Relaxed structures from a DFT study of Si on Rh's site at the 1/2⟨110⟩ edge dislocation in Rh (Fm-3m)

They can include metastable forms and reference structures, such as a clean host or a free molecule. Learned potentials proposed many of the starting structures, and made any amorphous part.

The defect in the dipole's cell (Rh743Si), relaxed in PBEsol with the first 502 atoms held:
744
Lattice="41.6992 0 0 0.0692 26.1953 2.3156 0 0 9.2623" pbc="T T T"
Rh 16.78 1.034 0.742
Rh 36.153 1.019 0.745
Rh 14 1.176 0.719
Rh 11.214 1.309 0.691
Rh 22.491 7.32 0.716
Rh 25.157 7.276 0.715
Rh 27.825 7.275 0.715
Rh 30.493 7.317 0.715
Rh 19.832 7.403 0.717
Rh 33.156 7.396 0.716
Rh 17.188 7.516 0.725
Rh 35.806 7.503 0.72
Rh 38.43 7.634 0.739
Rh 25.084 0.738 0.801
Rh 27.861 0.737 0.801
Rh 22.314 0.795 0.788
Rh 30.628 0.792 0.788
Rh 19.55 0.901 0.766
Rh 33.389 0.894 0.767
Rh 14.578 7.658 0.751
Rh 12.017 7.824 0.811
Rh 41.007 7.792 0.788
Rh 1.848 7.905 0.868
Rh 4.384 7.889 0.949
Rh 9.481 7.899 0.9
Rh 6.939 7.875 0.963
Rh 7.033 3.547 1.344
Rh 12.718 3.399 1.441
Rh 1.308 3.503 1.411
Rh 9.903 3.521 1.391
Rh 4.162 3.551 1.354
Rh 23.942 16.073 1.432
Rh 26.51 16.068 1.42
Rh 29.078 16.066 1.433
Rh 23.738 2.932 1.529
Rh 26.478 2.904 1.532
Rh 29.216 2.93 1.529
Rh 20.998 3.008 1.517
Rh 31.953 3.004 1.519
Rh 18.252 3.119 1.499
Rh 34.696 3.109 1.502
Rh 37.447 3.234 1.481
Rh 15.493 3.253 1.474
Rh 40.213 3.371 1.452
Rh 21.224 9.548 1.485
Rh 23.859 9.484 1.477
Rh 26.498 9.463 1.474
Rh 29.138 9.481 1.477
Rh 31.776 9.541 1.483
Rh 18.597 9.649 1.496
Rh 34.407 9.638 1.492
Rh 15.987 9.783 1.515
Rh 37.022 9.764 1.509
Rh 13.395 9.936 1.548
Rh 21.361 16.123 1.467
Rh 31.661 16.115 1.47
Rh 34.248 16.243 1.51
Rh 18.775 16.253 1.508
Rh 16.181 16.405 1.539
Rh 10.809 10.058 1.59
Rh 13.569 16.535 1.557
Rh 5.607 5.671 1.94
Rh 2.731 5.662 2.002
Rh 8.459 5.662 1.965
Rh 11.401 5.601 2.108
Rh 25.235 18.293 2.093
Rh 27.79 18.286 2.097
Rh 16.992 5.339 2.244
Rh 35.967 5.327 2.25
Rh 14.24 5.472 2.208
Rh 38.702 5.452 2.223
Rh 41.498 5.583 2.156
Rh 22.575 11.704 2.241
Rh 25.194 11.664 2.229
Rh 27.812 11.662 2.229
Rh 30.432 11.698 2.241
Rh 22.695 18.273 2.163
Rh 30.329 18.262 2.172
Rh 20.159 18.365 2.249
Rh 22.426 5.138 2.272
Rh 25.132 5.09 2.277
Rh 27.836 5.09 2.277
Rh 30.541 5.136 2.273
Rh 19.714 5.225 2.262
Rh 33.25 5.219 2.264
Rh 19.958 11.789 2.258
Rh 33.052 11.78 2.257
Rh 17.351 11.916 2.278
Rh 35.662 11.901 2.276
Rh 14.754 12.065 2.305
Rh 12.157 12.201 2.336
Rh 32.866 18.359 2.256
Rh 17.592 18.531 2.305
Rh 14.976 18.669 2.328
Rh 18.145 25.012 2.33
Rh 34.92 25 2.33
Rh 15.367 25.154 2.306
Rh 12.598 25.284 2.283
Rh 23.721 24.787 2.385
Rh 26.539 24.764 2.396
Rh 29.353 24.784 2.384
Rh 20.931 24.876 2.357
Rh 32.139 24.871 2.355
Rh 15.391 1.105 3.046
Rh 37.538 1.086 3.05
Rh 12.607 1.247 3.021
Rh 9.82 1.358 2.991
Rh 23.824 7.293 3.031
Rh 26.491 7.27 3.03
Rh 29.16 7.291 3.031
Rh 21.16 7.357 3.032
Rh 31.826 7.352 3.031
Rh 34.484 7.447 3.033
Rh 18.507 7.456 3.035
Rh 15.878 7.583 3.05
Rh 37.122 7.566 3.042
Rh 21.312 13.932 3.018
Rh 23.912 13.874 2.99
Rh 26.507 13.86 2.98
Rh 29.102 13.869 2.991
Rh 31.704 13.924 3.019
Rh 34.305 14.039 3.05
Rh 26.473 0.73 3.118
Rh 20.932 0.843 3.093
Rh 23.698 0.76 3.112
Rh 29.246 0.758 3.112
Rh 32.009 0.839 3.093
Rh 18.166 0.966 3.069
Rh 34.77 0.955 3.071
Rh 13.291 7.742 3.093
Rh 39.725 7.71 3.074
Rh 0.58 7.864 3.14
Rh 18.713 14.05 3.051
Rh 16.117 14.2 3.079
Rh 13.514 14.338 3.102
Rh 16.527 20.783 3.133
Rh 13.798 20.905 3.111
Rh 3.115 7.908 3.229
Rh 10.748 7.88 3.169
Rh 19.302 20.645 3.183
Rh 33.753 20.635 3.176
Rh 5.66 7.875 3.282
Rh 8.213 7.888 3.255
Rh 22.202 20.537 3.324
Rh 30.872 20.53 3.307
Rh 25.11 20.503 3.421
Rh 27.954 20.499 3.417
Rh 2.727 3.541 3.696
Rh 5.598 3.55 3.658
Rh 8.47 3.543 3.677
Rh 11.318 3.47 3.736
Rh 25.227 16.07 3.738
Rh 27.792 16.065 3.739
Rh 25.108 2.911 3.847
Rh 27.847 2.91 3.847
Rh 22.369 2.965 3.84
Rh 30.584 2.962 3.841
Rh 19.627 3.06 3.824
Rh 33.324 3.054 3.827
Rh 16.875 3.184 3.803
Rh 36.07 3.17 3.808
Rh 14.108 3.325 3.774
Rh 38.828 3.302 3.783
Rh 41.604 3.441 3.75
Rh 22.541 9.511 3.796
Rh 25.179 9.468 3.791
Rh 27.818 9.467 3.79
Rh 30.457 9.506 3.795
Rh 19.909 9.594 3.805
Rh 33.093 9.586 3.803
Rh 17.29 9.713 3.82
Rh 35.717 9.698 3.815
Rh 38.323 9.835 3.837
Rh 14.689 9.859 3.846
Rh 22.653 16.088 3.763
Rh 30.368 16.08 3.765
Rh 20.069 16.18 3.804
Rh 32.954 16.171 3.806
Rh 17.48 16.331 3.841
Rh 12.102 10.006 3.884
Rh 9.517 10.087 3.924
Rh 14.877 16.474 3.865
Rh 20.824 22.717 3.941
Rh 32.239 22.713 3.938
Rh 18.038 22.864 3.904
Rh 15.274 23.003 3.876
Rh 23.664 22.631 3.999
Rh 26.537 22.621 4.026
Rh 29.408 22.625 3.994
Rh 9.921 5.642 4.338
Rh 4.181 5.672 4.271
Rh 7.027 5.668 4.258
Rh 1.252 5.631 4.398
Rh 23.962 18.278 4.437
Rh 26.513 18.297 4.4
Rh 29.061 18.266 4.444
Rh 15.623 5.404 4.545
Rh 12.839 5.542 4.488
Rh 40.089 5.519 4.515
Rh 26.503 11.659 4.543
Rh 21.428 18.301 4.524
Rh 31.596 18.293 4.532
Rh 23.779 5.109 4.591
Rh 26.484 5.084 4.593
Rh 29.188 5.107 4.591
Rh 21.071 5.178 4.583
Rh 31.895 5.173 4.585
Rh 18.355 5.279 4.57
Rh 34.607 5.27 4.573
Rh 37.33 5.388 4.554
Rh 21.266 11.741 4.565
Rh 23.885 11.679 4.55
Rh 29.122 11.675 4.55
Rh 31.743 11.733 4.564
Rh 18.653 11.848 4.583
Rh 34.359 11.836 4.581
Rh 16.052 11.989 4.606
Rh 13.456 12.138 4.636
Rh 18.882 18.449 4.597
Rh 16.289 18.604 4.635
Rh 16.755 25.083 4.633
Rh 13.981 25.221 4.61
Rh 22.324 24.823 4.688
Rh 25.126 24.769 4.709
Rh 27.951 24.767 4.708
Rh 30.748 24.82 4.686
Rh 19.538 24.941 4.658
Rh 33.53 24.933 4.658
Rh 11.214 1.309 5.322
Rh 22.491 7.32 5.347
Rh 25.157 7.276 5.346
Rh 27.825 7.275 5.346
Rh 30.493 7.317 5.347
Rh 19.832 7.403 5.348
Rh 33.156 7.396 5.347
Rh 22.613 13.896 5.318
Rh 25.21 13.864 5.298
Rh 27.803 13.86 5.298
Rh 30.403 13.889 5.319
Rh 20.012 13.984 5.35
Rh 25.084 0.738 5.432
Rh 27.861 0.737 5.432
Rh 22.314 0.795 5.419
Rh 30.628 0.792 5.419
Rh 19.55 0.901 5.397
Rh 33.389 0.894 5.398
Rh 16.78 1.034 5.373
Rh 36.153 1.019 5.376
Rh 14 1.176 5.35
Rh 17.188 7.516 5.356
Rh 35.806 7.503 5.351
Rh 38.43 7.634 5.37
Rh 14.578 7.658 5.382
Rh 12.017 7.824 5.443
Rh 41.007 7.792 5.419
Rh 33.005 13.975 5.351
Rh 17.415 14.124 5.381
Rh 14.817 14.272 5.407
Rh 15.16 20.847 5.436
Rh 1.848 7.905 5.5
Rh 9.481 7.899 5.531
Rh 32.336 20.574 5.542
Rh 17.906 20.715 5.468
Rh 4.384 7.889 5.58
Rh 6.939 7.875 5.594
Rh 20.728 20.582 5.555
Rh 23.672 20.511 5.707
Rh 26.531 20.5 5.743
Rh 29.397 20.505 5.696
Rh 1.308 3.503 6.042
Rh 7.033 3.547 5.975
Rh 9.903 3.521 6.022
Rh 4.162 3.551 5.985
Rh 20.998 3.008 6.148
Rh 18.252 3.119 6.13
Rh 34.696 3.109 6.133
Rh 37.447 3.234 6.112
Rh 15.493 3.252 6.105
Rh 12.718 3.399 6.072
Rh 40.213 3.371 6.083
Rh 21.224 9.548 6.116
Rh 23.859 9.484 6.108
Rh 26.498 9.463 6.105
Rh 29.138 9.481 6.108
Rh 31.776 9.541 6.114
Rh 18.597 9.649 6.127
Rh 34.407 9.638 6.123
Rh 15.987 9.783 6.147
Rh 37.022 9.764 6.14
Rh 21.361 16.123 6.098
Rh 23.942 16.073 6.063
Rh 26.51 16.068 6.051
Rh 29.078 16.066 6.064
Rh 31.661 16.115 6.101
Rh 34.248 16.243 6.141
Rh 18.775 16.253 6.139
Rh 23.738 2.932 6.16
Rh 26.478 2.904 6.163
Rh 29.216 2.93 6.161
Rh 31.953 3.004 6.15
Rh 13.395 9.936 6.179
Rh 10.809 10.058 6.221
Rh 16.181 16.405 6.17
Rh 13.569 16.535 6.188
Rh 19.427 22.79 6.237
Rh 33.633 22.782 6.235
Rh 16.654 22.935 6.205
Rh 13.897 23.066 6.181
Rh 25.101 22.624 6.336
Rh 27.972 22.62 6.333
Rh 22.235 22.659 6.284
Rh 30.832 22.655 6.279
Rh 2.731 5.662 6.633
Rh 5.607 5.671 6.571
Rh 8.459 5.662 6.597
Rh 11.401 5.601 6.739
Rh 25.235 18.293 6.724
Rh 27.79 18.286 6.728
Rh 14.24 5.472 6.839
Rh 41.498 5.583 6.787
Rh 22.695 18.273 6.794
Rh 30.329 18.262 6.803
Rh 22.426 5.138 6.903
Rh 25.132 5.09 6.908
Rh 27.836 5.09 6.908
Rh 30.541 5.136 6.904
Rh 19.714 5.225 6.893
Rh 33.25 5.219 6.895
Rh 16.992 5.339 6.875
Rh 35.967 5.327 6.881
Rh 38.702 5.452 6.854
Rh 22.575 11.704 6.872
Rh 25.194 11.664 6.86
Rh 27.812 11.662 6.861
Rh 30.432 11.698 6.872
Rh 19.958 11.789 6.889
Rh 33.052 11.78 6.888
Rh 17.351 11.916 6.909
Rh 35.662 11.901 6.907
Rh 14.754 12.065 6.936
Rh 20.159 18.365 6.88
Rh 32.866 18.359 6.887
Rh 17.592 18.531 6.936
Rh 15.367 25.154 6.937
Rh 12.598 25.284 6.914
Rh 12.157 12.201 6.967
Rh 14.976 18.669 6.959
Rh 23.721 24.787 7.016
Rh 26.539 24.764 7.027
Rh 29.353 24.784 7.015
Rh 20.931 24.876 6.988
Rh 32.139 24.871 6.986
Rh 18.145 25.012 6.961
Rh 34.92 25 6.961
Rh 9.82 1.358 7.622
Rh 21.312 13.932 7.649
Rh 23.912 13.874 7.621
Rh 26.507 13.86 7.611
Rh 29.102 13.869 7.622
Rh 31.704 13.924 7.65
Rh 26.473 0.73 7.749
Rh 20.932 0.843 7.724
Rh 23.698 0.76 7.743
Rh 29.246 0.758 7.742
Rh 32.009 0.839 7.724
Rh 18.166 0.966 7.7
Rh 34.77 0.955 7.702
Rh 15.391 1.105 7.677
Rh 37.538 1.086 7.681
Rh 12.607 1.247 7.652
Rh 23.824 7.293 7.662
Rh 26.491 7.27 7.661
Rh 29.16 7.291 7.662
Rh 21.16 7.357 7.663
Rh 31.826 7.352 7.662
Rh 34.484 7.447 7.663
Rh 18.507 7.456 7.666
Rh 15.878 7.583 7.681
Rh 37.122 7.566 7.673
Rh 13.291 7.742 7.723
Rh 39.725 7.71 7.705
Rh 34.305 14.039 7.682
Rh 18.713 14.05 7.682
Rh 16.117 14.2 7.711
Rh 13.514 14.338 7.733
Rh 13.798 20.905 7.742
Rh 0.58 7.864 7.771
Rh 10.748 7.88 7.8
Rh 19.302 20.645 7.814
Rh 33.753 20.635 7.808
Rh 16.527 20.783 7.764
Rh 3.115 7.909 7.86
Rh 5.66 7.875 7.913
Rh 8.213 7.888 7.885
Rh 30.872 20.53 7.938
Rh 22.202 20.537 7.955
Rh 27.955 20.499 8.048
Rh 25.11 20.503 8.052
Rh 2.727 3.541 8.327
Rh 5.598 3.55 8.288
Rh 8.47 3.543 8.308
Rh 16.874 3.183 8.434
Rh 36.07 3.17 8.439
Rh 14.108 3.325 8.405
Rh 38.828 3.302 8.414
Rh 41.604 3.441 8.381
Rh 11.318 3.469 8.366
Rh 22.541 9.511 8.427
Rh 25.179 9.468 8.421
Rh 27.818 9.467 8.421
Rh 30.457 9.506 8.426
Rh 19.909 9.594 8.436
Rh 33.093 9.586 8.434
Rh 35.717 9.698 8.446
Rh 22.653 16.088 8.394
Rh 25.227 16.07 8.369
Rh 27.792 16.065 8.37
Rh 30.368 16.08 8.396
Rh 20.069 16.18 8.434
Rh 32.954 16.171 8.437
Rh 25.108 2.911 8.478
Rh 27.847 2.91 8.478
Rh 22.369 2.965 8.471
Rh 30.584 2.962 8.472
Rh 19.627 3.06 8.455
Rh 33.324 3.054 8.457
Rh 17.29 9.713 8.451
Rh 38.323 9.835 8.468
Rh 14.689 9.859 8.477
Rh 12.102 10.006 8.515
Rh 17.48 16.331 8.471
Rh 14.877 16.474 8.496
Rh 18.038 22.864 8.535
Rh 15.274 23.003 8.507
Rh 9.517 10.087 8.555
Rh 23.664 22.631 8.631
Rh 29.408 22.625 8.625
Rh 20.824 22.717 8.572
Rh 32.239 22.713 8.569
Rh 26.537 22.621 8.657
Rh 4.181 5.672 8.902
Rh 7.027 5.668 8.889
Rh 1.251 5.631 9.029
Rh 9.921 5.642 8.969
Rh 26.513 18.297 9.031
Rh 12.839 5.542 9.119
Rh 40.089 5.519 9.145
Rh 23.962 18.278 9.068
Rh 29.061 18.266 9.075
Rh 23.779 5.109 9.221
Rh 26.484 5.084 9.224
Rh 29.188 5.107 9.222
Rh 21.071 5.178 9.214
Rh 31.895 5.173 9.216
Rh 18.355 5.279 9.201
Rh 34.607 5.27 9.204
Rh 15.623 5.404 9.176
Rh 37.33 5.388 9.185
Rh 21.266 11.741 9.196
Rh 23.885 11.679 9.181
Rh 26.503 11.659 9.174
Rh 29.122 11.675 9.181
Rh 31.743 11.733 9.195
Rh 18.653 11.848 9.214
Rh 34.359 11.836 9.212
Rh 16.052 11.989 9.237
Rh 21.428 18.301 9.155
Rh 31.596 18.293 9.163
Rh 18.882 18.449 9.228
Rh 13.981 25.221 9.241
Rh 13.456 12.138 9.266
Rh 16.289 18.604 9.266
Rh 22.324 24.823 9.319
Rh 25.126 24.769 9.34
Rh 27.95 24.767 9.339
Rh 30.748 24.82 9.317
Rh 19.538 24.941 9.289
Rh 33.53 24.933 9.288
Rh 16.755 25.083 9.264
Rh 22.613 13.896 9.949
Rh 25.21 13.864 9.928
Rh 27.803 13.861 9.929
Rh 30.403 13.889 9.95
Rh 20.012 13.984 9.981
Rh 33.005 13.975 9.982
Rh 17.415 14.124 10.012
Rh 14.817 14.272 10.038
Rh 17.906 20.715 10.099
Rh 15.16 20.847 10.066
Rh 20.728 20.582 10.186
Rh 32.336 20.574 10.173
Rh 23.673 20.511 10.338
Rh 29.397 20.505 10.327
Rh 26.531 20.5 10.374
Rh 16.654 22.935 10.836
Rh 13.897 23.066 10.812
Rh 22.235 22.659 10.915
Rh 30.833 22.655 10.91
Rh 19.427 22.79 10.867
Rh 33.633 22.782 10.866
Rh 25.101 22.624 10.966
Rh 27.972 22.619 10.964
Rh 38.925 1.153 0.724
Rh 0.007 1.285 0.7
Rh 2.791 1.379 0.672
Rh 5.6 1.407 0.656
Rh 8.422 1.389 0.664
Rh 39.621 9.912 1.538
Rh 36.845 16.389 1.539
Rh 0.509 10.044 1.576
Rh 3.093 10.105 1.611
Rh 5.663 10.103 1.631
Rh 8.228 10.101 1.623
Rh 39.46 16.519 1.559
Rh 0.388 16.619 1.57
Rh 10.94 16.633 1.567
Rh 3.026 16.685 1.571
Rh 5.665 16.708 1.58
Rh 8.302 16.692 1.575
Rh 7.061 25.435 2.25
Rh 38.263 12.043 2.299
Rh 40.864 12.186 2.329
Rh 35.439 18.519 2.308
Rh 38.057 18.652 2.328
Rh 12.329 18.78 2.334
Rh 40.711 18.76 2.332
Rh 6.996 18.895 2.332
Rh 9.669 18.858 2.333
Rh 37.694 25.135 2.308
Rh 40.46 25.261 2.287
Rh 1.52 25.369 2.266
Rh 4.286 25.431 2.251
Rh 9.833 25.385 2.26
Rh 1.766 12.273 2.359
Rh 4.364 12.307 2.382
Rh 6.957 12.313 2.387
Rh 9.555 12.281 2.368
Rh 1.68 18.844 2.357
Rh 4.322 18.892 2.355
Rh 40.315 1.22 3.028
Rh 1.398 1.339 3.001
Rh 4.191 1.401 2.977
Rh 7.014 1.403 2.972
Rh 36.903 14.183 3.077
Rh 39.506 14.319 3.098
Rh 0.421 14.422 3.115
Rh 10.9 14.44 3.119
Rh 3.044 14.494 3.134
Rh 5.664 14.508 3.138
Rh 8.282 14.497 3.133
Rh 36.522 20.767 3.131
Rh 39.25 20.884 3.113
Rh 0.261 20.986 3.099
Rh 2.969 21.045 3.098
Rh 11.083 21.004 3.097
Rh 5.67 21.086 3.088
Rh 8.372 21.064 3.092
Rh 35.546 16.318 3.842
Rh 1.571 23.198 3.843
Rh 9.782 23.214 3.841
Rh 4.301 23.255 3.835
Rh 7.04 23.261 3.836
Rh 40.915 9.983 3.871
Rh 1.802 10.084 3.911
Rh 4.379 10.106 3.941
Rh 6.945 10.101 3.945
Rh 38.149 16.455 3.865
Rh 12.255 16.589 3.878
Rh 40.774 16.574 3.876
Rh 1.716 16.671 3.893
Rh 4.333 16.721 3.898
Rh 6.981 16.706 3.889
Rh 9.622 16.666 3.886
Rh 35.019 22.852 3.903
Rh 37.779 22.985 3.877
Rh 12.523 23.124 3.856
Rh 40.53 23.102 3.859
Rh 36.964 11.971 4.603
Rh 39.562 12.114 4.629
Rh 34.149 18.441 4.602
Rh 36.75 18.588 4.637
Rh 13.652 18.728 4.647
Rh 39.379 18.71 4.649
Rh 10.993 18.823 4.65
Si 3.002 18.883 4.649
Rh 36.309 25.068 4.634
Rh 39.077 25.2 4.613
Rh 0.14 25.32 4.591
Rh 11.216 25.34 4.586
Rh 2.902 25.403 4.572
Rh 5.673 25.441 4.563
Rh 8.45 25.417 4.568
Rh 0.464 12.233 4.66
Rh 10.856 12.248 4.668
Rh 3.066 12.301 4.688
Rh 5.662 12.309 4.703
Rh 8.256 12.3 4.695
Rh 0.36 18.807 4.65
Rh 5.644 18.9 4.65
Rh 8.336 18.883 4.651
Rh 0.006 1.284 5.331
Rh 2.791 1.377 5.304
Rh 5.601 1.406 5.287
Rh 8.419 1.387 5.294
Rh 38.928 1.15 5.354
Rh 35.604 14.11 5.38
Rh 38.205 14.253 5.404
Rh 12.208 14.395 5.426
Rh 40.815 14.379 5.421
Rh 1.735 14.465 5.438
Rh 4.352 14.507 5.45
Rh 9.59 14.474 5.443
Rh 37.886 20.829 5.435
Rh 40.609 20.937 5.42
Rh 1.63 21.006 5.401
Rh 9.729 21.041 5.409
Rh 12.439 20.958 5.418
Rh 4.307 21.06 5.397
Rh 7.02 21.081 5.406
Rh 6.97 14.51 5.451
Rh 35.146 20.702 5.464
Rh 2.936 23.231 6.149
Rh 5.677 23.27 6.149
Rh 39.62 9.91 6.168
Rh 0.509 10.043 6.207
Rh 3.093 10.103 6.244
Rh 36.845 16.389 6.171
Rh 39.46 16.521 6.187
Rh 0.39 16.617 6.197
Rh 10.94 16.633 6.198
Rh 3.025 16.697 6.194
Rh 5.664 16.707 6.207
Rh 8.301 16.694 6.203
Rh 36.401 22.92 6.205
Rh 39.152 23.046 6.182
Rh 0.196 23.157 6.165
Rh 8.414 23.245 6.152
Rh 11.152 23.174 6.163
Rh 5.663 10.102 6.261
Rh 8.23 10.099 6.254
Rh 38.263 12.043 6.93
Rh 35.439 18.519 6.939
Rh 1.68 18.844 6.946
Rh 4.321 18.891 6.944
Rh 37.694 25.135 6.939
Rh 40.463 25.257 6.916
Rh 1.521 25.368 6.897
Rh 4.285 25.43 6.882
Rh 7.058 25.431 6.878
Rh 9.834 25.385 6.892
Rh 40.862 12.182 6.958
Rh 1.765 12.272 6.99
Rh 4.366 12.307 7.013
Rh 6.958 12.309 7.016
Rh 9.555 12.281 6.999
Rh 38.057 18.652 6.962
Rh 12.329 18.779 6.965
Rh 40.71 18.764 6.969
Rh 6.996 18.899 6.969
Rh 9.669 18.858 6.968
Rh 1.398 1.339 7.632
Rh 4.191 1.401 7.607
Rh 7.014 1.403 7.604
Rh 40.315 1.221 7.66
Rh 36.904 14.183 7.708
Rh 39.508 14.32 7.729
Rh 0.425 14.429 7.746
Rh 10.9 14.44 7.75
Rh 39.25 20.886 7.74
Rh 0.262 20.985 7.724
Rh 11.084 21.004 7.729
Rh 2.968 21.055 7.724
Rh 5.671 21.085 7.714
Rh 8.373 21.066 7.72
Rh 3.044 14.487 7.765
Rh 5.661 14.514 7.769
Rh 8.28 14.497 7.764
Rh 36.521 20.767 7.762
Rh 40.914 9.982 8.502
Rh 1.802 10.084 8.543
Rh 35.545 16.317 8.473
Rh 38.149 16.457 8.496
Rh 12.256 16.589 8.509
Rh 40.773 16.574 8.508
Rh 1.709 16.66 8.518
Rh 4.344 16.705 8.524
Rh 6.983 16.706 8.521
Rh 9.622 16.667 8.517
Rh 35.019 22.852 8.534
Rh 37.779 22.985 8.508
Rh 12.524 23.124 8.487
Rh 40.526 23.102 8.49
Rh 1.566 23.197 8.468
Rh 9.782 23.214 8.472
Rh 4.306 23.254 8.46
Rh 7.043 23.261 8.467
Rh 4.38 10.106 8.572
Rh 6.945 10.101 8.576
Rh 36.964 11.971 9.233
Rh 34.145 18.441 9.233
Rh 39.077 25.199 9.245
Rh 0.14 25.319 9.223
Rh 11.216 25.34 9.217
Rh 2.902 25.4 9.207
Rh 5.674 25.439 9.196
Rh 8.449 25.417 9.2
Rh 39.562 12.115 9.259
Rh 0.463 12.235 9.289
Rh 10.856 12.248 9.299
Rh 3.066 12.302 9.316
Rh 5.662 12.311 9.333
Rh 8.256 12.3 9.326
Rh 36.742 18.589 9.269
Rh 13.656 18.728 9.279
Rh 39.376 18.711 9.28
Rh 0.332 18.808 9.282
Rh 11.001 18.823 9.281
Rh 3.001 18.873 9.282
Rh 5.672 18.9 9.281
Rh 8.339 18.883 9.281
Rh 36.308 25.068 9.266
Rh 35.604 14.11 10.011
Rh 38.204 14.253 10.035
Rh 1.617 21.021 10.039
Rh 9.729 21.04 10.04
Rh 12.44 20.958 10.05
Rh 4.318 21.073 10.033
Rh 7.021 21.081 10.037
Rh 12.208 14.395 10.057
Rh 40.813 14.379 10.052
Rh 1.733 14.466 10.074
Rh 4.355 14.508 10.087
Rh 6.972 14.51 10.083
Rh 9.59 14.474 10.073
Rh 35.146 20.702 10.095
Rh 37.886 20.829 10.066
Rh 40.606 20.938 10.052
Rh 36.401 22.92 10.836
Rh 39.155 23.046 10.814
Rh 0.202 23.153 10.796
Rh 2.936 23.237 10.779
Rh 8.412 23.244 10.784
Rh 11.152 23.174 10.794
Rh 5.67 23.264 10.781
